Relaxed crystal structures

Sr2Ta2O7 (Cmcm), relaxed in r2SCANh:
{"group": "Cmcm", "cell": {"a": 3.948, "b": 27.287, "c": 5.69}, "sites": [["Sr", "4c", 0, 0.2863, 0.25], ["Sr", "4c", 0, 0.5532, 0.25], ["Ta", "4c", 0, 0.1596, 0.25], ["Ta", "4c", 0, 0.945, 0.25], ["O", "4a", 0, 0, 0], ["O", "4c", 0, 0.4531, 0.25], ["O", "4c", 0, 0.6492, 0.25], ["O", "8f", 0, 0.099, 0.0079], ["O", "8f", 0, 0.2061, 0.0122]]}

Ba2Nb2O7 (Cmcm), relaxed in r2SCANh:
{"group": "Cmcm", "cell": {"a": 4.044, "b": 26.978, "c": 5.882}, "sites": [["Ba", "4c", 0, 0.3013, 0.25], ["Ba", "4c", 0, 0.5529, 0.25], ["Nb", "4c", 0, 0.1643, 0.25], ["Nb", "4c", 0, 0.9426, 0.25], ["O", "4a", 0, 0, 0], ["O", "4c", 0, 0.4493, 0.25], ["O", "4c", 0, 0.6538, 0.25], ["O", "8f", 0, 0.1026, 0.505], ["O", "8f", 0, 0.2092, 0.0212]]}

Ra2Ta2O7 (Cmcm), relaxed in r2SCANh:
{"group": "Cmcm", "cell": {"a": 4.061, "b": 27.261, "c": 6.005}, "sites": [["Ra", "4c", 0, 0.3031, 0.25], ["Ra", "4c", 0, 0.5528, 0.25], ["Ta", "4c", 0, 0.1638, 0.25], ["Ta", "4c", 0, 0.9423, 0.25], ["O", "4a", 0, 0, 0], ["O", "4c", 0, 0.4483, 0.25], ["O", "4c", 0, 0.6536, 0.25], ["O", "8f", 0, 0.1029, 0.5098], ["O", "8f", 0, 0.2087, 0.0278]]}

Sr2Nb2O7 (Cmcm), relaxed in r2SCANh:
{"group": "Cmcm", "cell": {"a": 3.957, "b": 27.132, "c": 5.692}, "sites": [["Sr", "4c", 0, 0.2881, 0.25], ["Sr", "4c", 0, 0.5527, 0.25], ["Nb", "4c", 0, 0.1608, 0.25], ["Nb", "4c", 0, 0.9444, 0.25], ["O", "4a", 0, 0, 0], ["O", "4c", 0, 0.4528, 0.25], ["O", "4c", 0, 0.6503, 0.25], ["O", "8f", 0, 0.0996, 0.4931], ["O", "8f", 0, 0.207, 0.0122]]}

Ca2Nb2O7 (Cmcm), relaxed in r2SCANh:
{"group": "Cmcm", "cell": {"a": 3.88, "b": 26.931, "c": 5.58}, "sites": [["Ca", "4c", 0, 0.2816, 0.25], ["Ca", "4c", 0, 0.5543, 0.25], ["Nb", "4c", 0, 0.1607, 0.25], ["Nb", "4c", 0, 0.9451, 0.25], ["O", "4a", 0, 0, 0], ["O", "4c", 0, 0.4549, 0.25], ["O", "4c", 0, 0.6487, 0.25], ["O", "8f", 0, 0.099, 0.4868], ["O", "8f", 0, 0.2081, 0.0053]]}
